Relaxed structures from a DFT study of Gd in place of Al at the 180° domain wall on (10-10) in wurtzite AlN

They can include metastable forms and reference structures, such as a clean host or a free molecule. Learned potentials proposed many of the starting structures, and made any amorphous part.

The defect with the wall at one place (Al107GdN108), relaxed in r2SCAN+rVV10:
216
Lattice="9.9454 0 0 0 9.3111 0 -0.0006 1.5534 24.2525" pbc="T T T"
N 2.711 2.241 0.946
N 2.711 8.45 0.946
Al 4.631 2.241 0.953
N 7.683 2.242 0.952
Al 9.602 2.241 0.96
N 2.712 5.346 0.952
Al 4.632 5.346 0.958
N 7.68 5.346 0.962
Al 9.599 5.346 0.977
Al 4.631 8.45 0.953
N 7.683 8.449 0.952
Al 9.602 8.451 0.961
N 0.242 0.69 1.823
Al 2.129 0.69 1.807
N 5.214 0.69 1.818
Al 7.1 0.69 1.809
N 0.242 3.79 1.827
Al 2.129 3.793 1.809
N 5.213 3.792 1.82
Al 7.099 3.792 1.813
N 0.242 6.901 1.826
Al 2.129 6.898 1.809
N 5.213 6.899 1.82
Al 7.099 6.899 1.813
N 2.721 0.691 3.604
Al 4.616 0.691 3.611
N 7.693 0.691 3.606
Al 9.588 0.691 3.614
N 2.721 3.793 3.605
Al 4.615 3.793 3.613
N 7.693 3.792 3.609
Al 9.588 3.791 3.616
N 2.721 6.898 3.606
Al 4.616 6.898 3.613
N 7.693 6.899 3.609
Al 9.588 6.899 3.616
N 0.234 2.241 4.499
Al 2.13 2.241 4.491
N 5.207 2.241 4.498
Al 7.102 2.241 4.493
N 0.234 5.345 4.495
Al 2.13 5.345 4.489
N 5.207 5.345 4.496
Al 7.102 5.345 4.491
N 0.235 8.451 4.497
Al 2.13 8.451 4.489
N 5.207 8.45 4.497
Al 7.102 8.451 4.491
N 2.728 2.242 6.284
Al 4.614 2.242 6.295
N 7.7 2.242 6.285
Al 9.587 2.242 6.295
N 2.729 5.344 6.281
Al 4.615 5.345 6.293
N 7.7 5.345 6.284
Al 9.587 5.345 6.29
N 2.729 8.451 6.281
Al 4.615 8.451 6.293
N 7.7 8.451 6.284
Al 9.587 8.451 6.291
N 0.226 0.69 7.149
Al 2.145 0.69 7.147
Al 7.115 0.69 7.149
N 0.226 3.795 7.149
Al 2.145 3.794 7.146
Al 7.116 3.794 7.149
N 0.229 6.898 7.139
Al 2.148 6.898 7.141
N 5.195 6.898 7.15
Al 7.114 6.898 7.144
N 5.196 0.69 7.154
N 5.197 3.794 7.154
Al 0.321 0.689 9.023
N 2.241 0.69 9.024
Al 5.295 0.69 9.031
N 7.213 0.69 9.025
Al 0.321 3.796 9.023
N 2.241 3.795 9.024
Al 5.295 3.794 9.03
N 7.213 3.795 9.024
Al 0.324 6.898 9.009
N 2.243 6.898 9.018
Al 5.294 6.898 9.026
N 7.21 6.898 9.018
Al 2.823 2.243 9.884
N 4.711 2.243 9.897
Al 7.796 2.243 9.883
N 9.681 2.243 9.879
Al 2.825 5.348 9.881
N 4.71 5.348 9.893
Al 7.795 5.35 9.878
N 9.682 5.355 9.873
Al 2.825 8.448 9.881
N 4.71 8.448 9.893
Al 7.795 8.446 9.878
N 9.682 8.441 9.874
Al 0.332 2.243 11.667
N 2.229 2.243 11.681
Al 5.31 2.243 11.689
N 7.206 2.243 11.683
Al 0.342 5.365 11.658
N 2.235 5.353 11.679
Al 5.308 5.35 11.684
N 7.2 5.353 11.673
Al 0.342 8.431 11.658
N 2.235 8.444 11.68
Al 5.308 8.446 11.684
N 7.2 8.443 11.673
N 9.692 3.823 12.511
N 9.692 9.974 12.511
Al 2.818 3.796 12.569
N 4.713 3.798 12.571
Al 7.795 3.805 12.56
Al 2.821 6.898 12.582
N 4.719 6.898 12.584
Al 7.79 6.898 12.574
N 9.692 6.898 12.577
Al 2.818 10 12.569
N 4.713 9.999 12.571
Al 7.795 9.992 12.56
Al 0.329 3.814 14.287
N 7.191 3.828 14.347
Al 0.329 9.982 14.287
N 7.191 9.969 14.347
N 2.236 3.787 14.372
Al 5.313 3.816 14.357
Al 0.333 6.898 14.373
N 2.228 6.898 14.377
Al 5.309 6.898 14.376
N 7.211 6.898 14.37
N 2.236 10.009 14.372
Al 5.313 9.98 14.357
N 9.585 2.243 14.963
Al 2.908 2.243 15.244
N 4.796 2.243 15.246
Al 7.736 2.243 15.193
Al 2.814 5.344 15.274
N 4.71 5.35 15.274
Al 7.796 5.349 15.271
N 9.703 5.334 15.278
N 4.71 8.447 15.274
Al 7.796 8.448 15.271
Al 2.814 8.452 15.274
N 9.703 8.463 15.278
Gd 0.292 2.243 17.05
N 2.52 2.243 17.068
Al 5.324 2.243 17.069
N 7.285 2.243 17.064
N 2.24 5.337 17.076
Al 0.334 5.39 17.093
Al 5.314 5.367 17.063
N 7.192 5.371 17.054
Al 0.335 8.407 17.093
Al 5.314 8.431 17.063
N 7.192 8.426 17.054
N 2.24 8.46 17.076
Al 2.91 3.815 17.985
N 4.797 3.815 17.987
Al 7.74 3.85 18.008
Al 2.819 6.899 17.977
N 4.711 6.899 17.977
Al 7.804 6.899 17.971
N 9.697 6.899 17.988
Al 7.74 9.947 18.008
Al 2.91 9.982 17.985
N 4.797 9.982 17.987
N 9.592 4.022 18.122
N 9.592 9.775 18.122
Al 0.33 3.845 19.829
N 2.24 3.8 19.76
Al 5.314 3.8 19.797
N 7.194 3.798 19.807
Al 0.327 6.899 19.789
N 2.229 6.899 19.769
Al 5.309 6.899 19.77
N 7.211 6.899 19.767
Al 0.33 9.953 19.829
N 2.24 9.998 19.76
Al 5.314 9.997 19.797
N 7.194 9.999 19.807
Al 2.819 2.243 20.657
N 4.712 2.243 20.67
Al 7.803 2.243 20.67
N 9.704 2.243 20.667
Al 2.825 5.352 20.666
N 4.717 5.354 20.674
Al 7.803 5.354 20.679
N 9.694 5.374 20.729
Al 2.825 8.445 20.666
N 4.717 8.444 20.674
Al 7.803 8.444 20.679
N 9.694 8.423 20.729
Al 0.339 2.243 22.475
N 2.226 2.243 22.453
Al 5.313 2.243 22.467
N 7.202 2.243 22.463
N 2.231 5.348 22.462
Al 0.344 5.357 22.503
Al 5.311 5.35 22.472
N 7.197 5.352 22.469
Al 0.344 8.441 22.503
N 2.231 8.45 22.462
Al 5.311 8.448 22.472
N 7.197 8.446 22.469
Al 2.813 3.794 23.322
N 4.731 3.795 23.328
Al 7.783 3.796 23.328
N 9.704 3.793 23.338
Al 2.815 6.899 23.329
N 4.73 6.899 23.335
Al 7.785 6.899 23.339
Al 2.813 10.004 23.322
N 4.731 10.003 23.329
Al 7.783 10.001 23.328
N 9.704 10.005 23.339
N 9.705 6.899 23.366

The defect with the wall at one place (Al107GdN108), relaxed in r2SCAN+rVV10:
216
Lattice="9.9454 0 0 0 9.3111 0 -0.0006 1.5534 24.2525" pbc="T T T"
N 2.73 2.241 0.926
Al 4.646 2.241 0.934
N 7.697 2.241 0.926
Al 9.617 2.241 0.917
N 2.727 5.345 0.933
Al 4.646 5.345 0.939
N 7.699 5.344 0.932
Al 9.619 5.343 0.931
N 2.727 8.449 0.932
Al 4.646 8.449 0.939
N 7.699 8.449 0.932
Al 9.619 8.45 0.931
N 0.258 0.698 1.782
Al 2.145 0.693 1.786
N 5.23 0.691 1.801
Al 7.115 0.691 1.789
N 0.258 3.784 1.782
Al 2.145 3.789 1.786
N 5.23 3.791 1.801
Al 7.115 3.791 1.789
N 0.259 6.897 1.787
Al 2.145 6.897 1.791
N 5.229 6.897 1.805
Al 7.117 6.897 1.792
N 2.74 0.696 3.581
Al 4.632 0.693 3.593
N 7.705 0.696 3.587
Al 9.598 0.708 3.566
N 2.74 3.786 3.581
Al 4.632 3.789 3.593
N 7.705 3.787 3.588
Al 9.598 3.775 3.566
N 2.734 6.897 3.592
Al 4.63 6.897 3.597
N 7.711 6.897 3.589
Al 9.608 6.897 3.575
N 0.248 5.317 4.419
N 0.248 8.477 4.419
N 0.248 2.241 4.485
Al 2.15 2.241 4.482
N 5.221 2.241 4.492
Al 7.119 2.241 4.49
Al 2.144 5.335 4.468
N 5.227 5.342 4.479
Al 7.122 5.343 4.477
Al 2.144 8.459 4.468
N 5.227 8.452 4.479
Al 7.122 8.451 4.477
Al 9.611 5.325 6.196
Al 9.611 8.469 6.196
N 2.729 2.241 6.278
Al 4.631 2.241 6.284
N 7.712 2.241 6.285
Al 9.607 2.241 6.282
N 2.749 5.312 6.255
Al 4.627 5.323 6.265
N 7.703 5.353 6.28
N 7.703 8.441 6.28
N 2.749 8.482 6.255
Al 4.627 8.471 6.265
N 0.355 6.897 6.871
Al 2.204 6.897 7.101
N 0.237 0.677 7.186
Al 2.144 0.692 7.179
N 5.23 0.693 7.182
Al 7.126 0.688 7.183
N 0.237 3.806 7.186
Al 2.144 3.791 7.179
N 5.23 3.79 7.182
Al 7.126 3.795 7.182
N 5.144 6.897 7.154
Al 7.032 6.897 7.152
N 2.748 0.714 8.962
Al 4.626 0.71 8.971
N 7.699 0.68 8.984
Al 9.605 0.733 9.001
N 2.748 3.769 8.962
Al 4.626 3.773 8.971
N 7.699 3.803 8.984
Al 9.605 3.75 9.001
N 2.655 6.897 8.972
Al 4.616 6.897 8.978
N 7.419 6.897 8.976
Gd 9.648 6.897 8.958
N 0.242 2.242 9.896
Al 2.135 2.242 9.879
N 5.229 2.242 9.885
Al 7.121 2.242 9.885
Al 2.2 5.29 9.916
N 5.143 5.325 9.895
Al 7.029 5.325 9.893
Al 2.2 8.504 9.916
N 5.142 8.47 9.895
Al 7.029 8.47 9.893
N 0.348 5.118 10.03
N 0.348 8.676 10.03
N 2.728 2.242 11.676
Al 4.63 2.242 11.678
N 7.71 2.242 11.677
Al 9.612 2.242 11.697
N 2.746 5.342 11.715
Al 4.625 5.341 11.705
N 7.7 5.341 11.668
Al 9.609 5.296 11.737
N 2.746 8.453 11.715
Al 4.625 8.454 11.705
N 7.7 8.454 11.668
Al 9.609 8.499 11.737
N 0.245 3.766 12.638
Al 2.136 3.787 12.588
N 5.222 3.787 12.582
Al 7.115 3.788 12.575
N 0.236 6.897 12.576
Al 2.137 6.897 12.578
N 5.228 6.897 12.578
Al 7.12 6.897 12.566
N 0.245 10.028 12.637
Al 2.136 10.008 12.587
N 5.222 10.008 12.582
Al 7.115 10.007 12.575
N 2.742 3.789 14.377
Al 4.628 3.791 14.38
N 7.709 3.793 14.37
Al 9.596 3.784 14.412
N 2.738 6.897 14.371
Al 4.627 6.897 14.376
N 7.713 6.897 14.361
Al 9.6 6.897 14.383
N 2.742 10.006 14.377
Al 4.628 10.004 14.38
N 7.709 10.002 14.37
Al 9.596 10.011 14.412
Al 2.155 2.242 15.247
N 5.209 2.242 15.244
Al 7.124 2.242 15.237
N 0.236 5.348 15.247
Al 2.156 5.344 15.237
N 5.209 5.346 15.237
Al 7.127 5.347 15.231
N 0.236 8.447 15.247
N 5.209 8.449 15.237
Al 7.127 8.448 15.23
Al 2.157 8.451 15.236
N 0.234 2.242 15.275
Al 0.341 2.242 17.138
N 2.26 2.242 17.123
Al 5.308 2.242 17.119
N 7.228 2.242 17.112
Al 0.338 5.347 17.122
N 2.257 5.346 17.113
Al 5.309 5.346 17.114
N 7.229 5.346 17.107
Al 0.338 8.448 17.121
N 2.257 8.45 17.113
Al 5.309 8.449 17.114
N 7.229 8.449 17.107
Al 2.841 3.796 17.974
N 4.727 3.796 17.981
Al 7.811 3.795 17.97
N 9.698 3.797 17.987
Al 2.84 6.898 17.97
N 4.726 6.898 17.979
Al 7.811 6.898 17.968
N 9.698 6.898 17.983
Al 2.841 9.999 17.974
N 4.727 10 17.981
Al 7.811 10 17.969
N 9.698 9.998 17.987
Al 0.351 3.796 19.777
N 2.247 3.795 19.77
Al 5.324 3.795 19.774
N 7.219 3.795 19.766
Al 0.351 6.899 19.774
N 2.247 6.898 19.767
Al 5.324 6.898 19.772
N 7.219 6.899 19.765
Al 0.351 9.999 19.777
N 2.247 10 19.77
Al 5.324 10 19.774
N 7.219 10.001 19.766
Al 7.81 2.242 20.649
Al 7.81 5.347 20.65
Al 2.838 2.242 20.652
N 4.733 2.242 20.657
N 9.706 2.242 20.656
Al 2.838 5.347 20.652
N 4.733 5.347 20.658
N 9.705 5.348 20.658
Al 2.838 8.449 20.654
N 4.733 8.449 20.659
Al 7.81 8.449 20.651
N 9.705 8.449 20.66
N 2.24 2.242 22.444
N 7.21 2.241 22.442
N 2.24 5.347 22.445
N 7.21 5.348 22.442
N 2.239 8.45 22.446
N 7.211 8.45 22.444
Al 0.353 2.242 22.451
Al 5.325 2.241 22.453
Al 0.353 5.348 22.452
Al 5.325 5.348 22.454
Al 0.353 8.45 22.455
Al 5.325 8.45 22.456
Al 2.825 3.795 23.305
N 4.745 3.794 23.31
Al 7.792 3.794 23.302
N 9.71 3.794 23.3
Al 2.824 6.898 23.31
N 4.743 6.898 23.315
Al 7.795 6.898 23.308
N 9.713 6.897 23.31
Al 2.824 10.002 23.309
N 4.743 10.002 23.315
Al 7.795 10.002 23.307
N 9.713 10.002 23.309

The defect with the wall at one place (Al107GdN108), relaxed in r2SCAN+rVV10:
216
Lattice="9.9454 0 0 0 9.3111 0 -0.0006 1.5534 24.2525" pbc="T T T"
N 2.714 2.241 0.935
Al 4.633 2.241 0.94
N 7.686 2.241 0.935
Al 9.605 2.241 0.938
N 2.714 5.347 0.935
Al 4.633 5.347 0.94
N 7.686 5.347 0.936
Al 9.605 5.348 0.938
N 2.714 8.449 0.937
Al 4.633 8.449 0.942
N 7.686 8.449 0.938
Al 9.605 8.449 0.942
N 0.245 0.691 1.802
Al 2.131 0.691 1.795
N 5.217 0.691 1.805
Al 7.103 0.69 1.796
N 0.246 3.794 1.793
Al 2.132 3.794 1.79
N 5.217 3.794 1.801
Al 7.102 3.794 1.79
N 0.245 6.897 1.803
Al 2.131 6.897 1.795
N 5.217 6.897 1.806
Al 7.103 6.898 1.796
N 2.724 0.691 3.592
Al 4.62 0.691 3.598
N 7.697 0.691 3.593
Al 9.593 0.692 3.594
N 2.726 3.794 3.586
Al 4.62 3.794 3.593
N 7.696 3.794 3.585
Al 9.59 3.794 3.58
N 2.724 6.897 3.593
Al 4.62 6.898 3.599
N 7.697 6.897 3.593
Al 9.593 6.897 3.595
Al 2.134 2.246 4.474
N 5.211 2.245 4.481
Al 7.105 2.245 4.473
N 0.239 2.251 4.466
N 0.239 5.337 4.466
Al 2.134 5.342 4.474
N 5.211 5.344 4.481
Al 7.105 5.344 4.473
N 0.235 8.45 4.475
Al 2.13 8.45 4.474
N 5.215 8.45 4.482
Al 7.11 8.45 4.48
N 7.703 2.247 6.266
N 2.736 2.253 6.268
Al 4.619 2.25 6.277
Al 9.59 2.256 6.255
N 2.736 5.336 6.268
Al 4.619 5.339 6.277
N 7.703 5.342 6.266
Al 9.59 5.333 6.255
N 2.737 8.45 6.265
Al 4.62 8.45 6.275
N 7.704 8.45 6.28
Al 9.595 8.45 6.277
N 0.255 0.715 7.077
Al 2.165 0.695 7.123
N 5.189 0.695 7.134
Al 7.11 0.699 7.131
N 0.221 3.794 7.147
Al 2.143 3.794 7.144
Al 7.122 3.794 7.144
N 0.255 6.873 7.078
Al 2.165 6.894 7.123
N 5.189 6.894 7.134
Al 7.11 6.89 7.131
N 5.203 3.794 7.151
Al 0.304 0.714 8.934
Al 0.304 6.875 8.934
N 2.238 0.683 9.015
Al 5.291 0.714 9.011
N 7.185 0.727 9.005
Al 0.313 3.795 9.029
N 2.229 3.795 9.027
Al 5.294 3.795 9.029
N 7.219 3.795 9.022
N 2.238 6.906 9.015
Al 5.292 6.876 9.011
N 7.185 6.862 9.005
N 9.563 8.45 9.563
Al 7.73 8.45 9.806
Al 2.809 2.24 9.89
N 4.696 2.248 9.9
Al 7.792 2.246 9.894
N 9.688 2.23 9.906
Al 2.809 5.349 9.89
N 4.696 5.341 9.9
Al 7.792 5.344 9.894
N 9.688 5.36 9.906
Al 2.899 8.45 9.857
N 4.777 8.45 9.871
N 2.235 2.233 11.699
Al 0.333 2.285 11.722
Al 5.31 2.263 11.692
N 7.186 2.268 11.681
Al 0.333 5.305 11.722
Al 5.31 5.327 11.692
N 7.186 5.322 11.681
N 2.235 5.356 11.699
Gd 0.283 8.45 11.659
N 2.509 8.45 11.69
Al 5.32 8.45 11.696
N 7.279 8.45 11.686
Al 2.812 3.795 12.599
N 4.705 3.795 12.601
Al 7.797 3.795 12.596
N 9.691 3.795 12.611
Al 7.735 6.845 12.631
Al 2.901 6.88 12.607
N 4.79 6.879 12.61
Al 2.901 10.021 12.607
N 4.79 10.022 12.61
Al 7.735 10.056 12.631
N 9.589 0.912 12.743
N 9.59 6.677 12.743
Al 0.324 3.795 14.412
N 2.225 3.795 14.393
Al 5.306 3.795 14.393
N 7.206 3.795 14.393
N 2.236 6.894 14.385
Al 5.31 6.894 14.418
N 7.189 6.896 14.43
N 2.236 10.007 14.385
Al 5.31 10.007 14.418
N 7.189 10.005 14.43
Al 0.328 6.851 14.451
Al 0.328 10.05 14.451
Al 2.817 2.249 15.296
N 4.712 2.25 15.297
Al 7.795 2.249 15.308
Al 2.817 5.341 15.296
N 4.712 5.34 15.297
Al 7.795 5.341 15.308
Al 2.813 8.451 15.288
N 4.707 8.451 15.293
Al 7.796 8.45 15.299
N 9.699 8.45 15.292
N 9.69 2.269 15.35
N 9.69 5.32 15.351
N 2.234 2.245 17.09
Al 5.304 2.246 17.089
N 7.2 2.247 17.095
Al 0.337 2.254 17.119
Al 0.336 5.337 17.119
N 2.234 5.346 17.09
Al 5.304 5.344 17.089
N 7.2 5.343 17.095
Al 0.333 8.451 17.092
N 2.229 8.451 17.082
Al 5.306 8.451 17.084
N 7.205 8.451 17.09
Al 2.824 3.795 17.985
N 4.717 3.795 17.985
Al 7.793 3.795 17.991
N 9.689 3.795 18.013
Al 2.822 6.9 17.978
N 4.718 6.9 17.978
Al 7.793 6.898 17.982
N 9.69 6.9 17.988
Al 2.822 10.001 17.978
N 4.718 10.002 17.978
Al 7.793 10.004 17.982
N 9.69 10.001 17.987
Al 0.335 3.795 19.791
N 2.233 3.795 19.775
Al 5.306 3.795 19.775
N 7.203 3.795 19.779
Al 0.334 6.901 19.777
N 2.232 6.9 19.77
Al 5.307 6.899 19.77
N 7.204 6.899 19.772
Al 0.334 10.001 19.777
N 2.232 10.002 19.769
Al 5.307 10.002 19.77
N 7.204 10.003 19.772
Al 2.825 2.242 20.659
N 4.719 2.242 20.663
Al 7.797 2.242 20.661
N 9.691 2.24 20.67
Al 2.825 5.349 20.659
N 4.719 5.348 20.663
Al 7.797 5.348 20.661
N 9.691 5.35 20.67
Al 2.825 8.451 20.657
N 4.719 8.451 20.661
Al 7.797 8.451 20.658
N 9.691 8.451 20.666
N 2.226 2.243 22.45
N 2.226 5.348 22.45
N 2.226 8.451 22.448
N 7.198 8.452 22.449
Al 0.339 2.241 22.463
Al 5.311 2.243 22.459
N 7.198 2.242 22.451
Al 0.339 5.349 22.463
Al 5.311 5.348 22.459
N 7.198 5.348 22.451
Al 0.339 8.451 22.46
Al 5.312 8.451 22.457
Al 2.811 3.795 23.312
N 4.73 3.795 23.317
Al 7.782 3.795 23.313
N 9.701 3.795 23.317
Al 2.811 6.9 23.312
N 4.73 6.9 23.317
Al 7.782 6.9 23.313
N 9.701 6.901 23.318
Al 2.811 10.002 23.314
N 4.729 10.002 23.319
Al 7.783 10.002 23.315
N 9.702 10.002 23.32

The defect with the wall at one place (Al107GdN108), relaxed in r2SCAN+rVV10:
216
Lattice="9.9454 0 0 0 9.3111 0 -0.0006 1.5534 24.2525" pbc="T T T"
N 2.717 2.241 0.934
Al 4.635 2.241 0.94
N 7.688 2.241 0.936
Al 9.607 2.24 0.935
N 2.717 5.347 0.934
Al 4.635 5.346 0.94
N 7.688 5.347 0.937
Al 9.607 5.348 0.936
N 2.717 8.449 0.936
Al 4.635 8.449 0.942
N 7.688 8.449 0.939
Al 9.607 8.449 0.94
N 0.249 0.691 1.798
Al 2.135 0.69 1.794
N 5.221 0.69 1.805
Al 7.107 0.69 1.797
N 0.249 3.794 1.789
Al 2.136 3.794 1.789
N 5.22 3.794 1.802
Al 7.105 3.794 1.792
N 0.249 6.897 1.799
Al 2.135 6.897 1.794
N 5.221 6.897 1.806
Al 7.107 6.897 1.797
N 2.731 0.691 3.59
Al 4.625 0.69 3.598
N 7.703 0.691 3.593
Al 9.598 0.692 3.589
N 2.733 3.794 3.582
Al 4.625 3.794 3.595
N 7.701 3.794 3.586
Al 9.595 3.794 3.573
N 2.731 6.897 3.59
Al 4.625 6.897 3.598
N 7.703 6.897 3.593
Al 9.598 6.896 3.59
Al 2.145 2.246 4.475
N 5.218 2.243 4.483
Al 7.114 2.244 4.479
N 0.246 2.253 4.459
N 0.246 5.335 4.459
Al 2.145 5.342 4.475
N 5.218 5.345 4.483
Al 7.114 5.344 4.479
N 0.248 8.45 4.465
Al 2.144 8.45 4.477
N 5.22 8.45 4.485
Al 7.119 8.45 4.483
Al 9.601 2.263 6.242
Al 9.601 5.325 6.242
Al 4.635 2.244 6.277
N 7.703 2.249 6.271
N 2.74 2.251 6.264
N 2.74 5.338 6.265
Al 4.635 5.344 6.277
N 7.703 5.339 6.271
N 2.736 8.45 6.27
Al 4.634 8.45 6.277
N 7.714 8.45 6.276
Al 9.615 8.45 6.255
N 0.254 0.724 7.093
Al 2.147 0.7 7.145
N 0.254 6.865 7.093
Al 2.147 6.889 7.145
N 5.229 0.69 7.167
Al 7.12 0.693 7.159
N 0.245 3.794 7.17
Al 2.143 3.794 7.163
N 5.22 3.794 7.176
Al 7.114 3.794 7.171
N 5.229 6.898 7.167
Al 7.12 6.896 7.159
N 2.769 0.713 8.932
Al 9.614 0.72 8.869
N 2.769 6.876 8.932
Al 9.614 6.868 8.869
Al 4.646 0.698 8.965
N 7.721 0.698 8.959
N 2.729 3.794 8.963
Al 4.618 3.794 8.969
N 7.715 3.794 8.967
Al 9.603 3.794 8.975
Al 4.646 6.891 8.965
N 7.721 6.891 8.959
N 0.331 8.45 9.51
N 0.235 2.228 9.844
Al 2.16 2.235 9.832
N 5.203 2.247 9.837
Al 7.123 2.247 9.84
N 5.203 5.342 9.837
Al 7.123 5.342 9.84
N 0.235 5.361 9.844
Al 2.16 5.353 9.832
Al 2.213 8.45 9.758
N 5.236 8.45 9.843
Al 7.138 8.45 9.823
N 2.399 8.45 11.639
N 2.251 2.24 11.715
Al 0.329 2.291 11.742
Al 5.281 2.259 11.718
N 7.179 2.269 11.717
Al 0.329 5.298 11.742
N 2.251 5.349 11.715
Al 5.281 5.33 11.718
N 7.179 5.32 11.717
Gd 0.095 8.45 11.682
Al 5.299 8.45 11.724
N 7.313 8.45 11.735
Al 2.814 3.795 12.596
N 4.694 3.795 12.606
Al 7.799 3.795 12.595
N 9.682 3.795 12.61
Al 2.855 6.901 12.573
N 4.748 6.891 12.607
Al 2.854 9.999 12.573
N 4.748 10.009 12.607
Al 7.722 6.817 12.659
Al 7.722 10.084 12.659
N 9.57 0.952 12.768
N 9.57 6.637 12.768
Al 0.314 3.795 14.416
N 2.212 3.795 14.391
Al 5.3 3.795 14.399
N 7.2 3.795 14.397
N 2.224 6.897 14.377
Al 5.283 6.895 14.422
N 7.163 6.893 14.444
N 2.224 10.004 14.377
Al 5.283 10.006 14.422
N 7.163 10.008 14.444
Al 0.322 6.846 14.461
Al 0.322 10.055 14.461
Al 2.804 2.248 15.289
N 4.699 2.251 15.297
Al 7.784 2.251 15.316
Al 2.804 5.342 15.289
N 4.699 5.338 15.298
Al 7.784 5.338 15.316
Al 2.796 8.45 15.284
N 4.69 8.45 15.298
Al 7.777 8.45 15.303
N 9.682 8.45 15.289
N 9.678 2.272 15.36
N 9.678 5.318 15.36
N 2.225 2.244 17.088
Al 5.293 2.246 17.09
N 7.189 2.248 17.102
Al 0.328 2.255 17.124
Al 0.328 5.335 17.125
N 2.225 5.346 17.088
Al 5.293 5.344 17.09
N 7.189 5.342 17.102
Al 0.32 8.45 17.092
N 2.217 8.45 17.08
Al 5.296 8.45 17.087
N 7.194 8.45 17.095
Al 2.816 3.795 17.983
N 4.708 3.795 17.986
Al 7.784 3.795 17.996
N 9.68 3.795 18.019
Al 2.812 6.9 17.977
N 4.708 6.899 17.979
Al 7.783 6.897 17.985
N 9.681 6.901 17.989
Al 2.812 10.001 17.977
N 4.708 10.001 17.979
Al 7.783 10.004 17.985
N 9.681 10.001 17.989
Al 0.33 3.795 19.794
N 2.228 3.795 19.775
Al 5.3 3.795 19.776
N 7.196 3.795 19.783
Al 0.328 6.901 19.778
N 2.226 6.899 19.769
Al 5.3 6.899 19.771
N 7.198 6.899 19.775
Al 0.328 10.001 19.777
N 2.226 10.002 19.769
Al 5.3 10.002 19.771
N 7.198 10.003 19.775
Al 2.821 2.242 20.658
N 4.714 2.242 20.663
Al 7.792 2.242 20.663
N 9.687 2.239 20.671
Al 2.821 5.348 20.658
N 4.714 5.348 20.663
Al 7.792 5.348 20.663
N 9.687 5.351 20.671
Al 2.821 8.451 20.657
N 4.714 8.451 20.662
Al 7.792 8.451 20.66
N 9.686 8.451 20.667
N 2.224 2.242 22.45
N 2.224 8.451 22.448
Al 0.338 2.241 22.463
Al 5.31 2.242 22.459
N 7.195 2.242 22.453
Al 0.338 5.349 22.463
N 2.224 5.348 22.45
Al 5.309 5.348 22.458
N 7.195 5.348 22.453
Al 0.337 8.451 22.46
Al 5.31 8.451 22.457
N 7.196 8.451 22.451
Al 2.811 3.795 23.312
N 4.729 3.795 23.316
Al 7.781 3.795 23.314
N 9.7 3.795 23.315
Al 2.811 6.9 23.312
N 4.729 6.9 23.317
Al 7.781 6.9 23.314
N 9.7 6.901 23.316
Al 2.811 10.002 23.314
N 4.729 10.002 23.318
Al 7.782 10.002 23.316
N 9.701 10.001 23.319
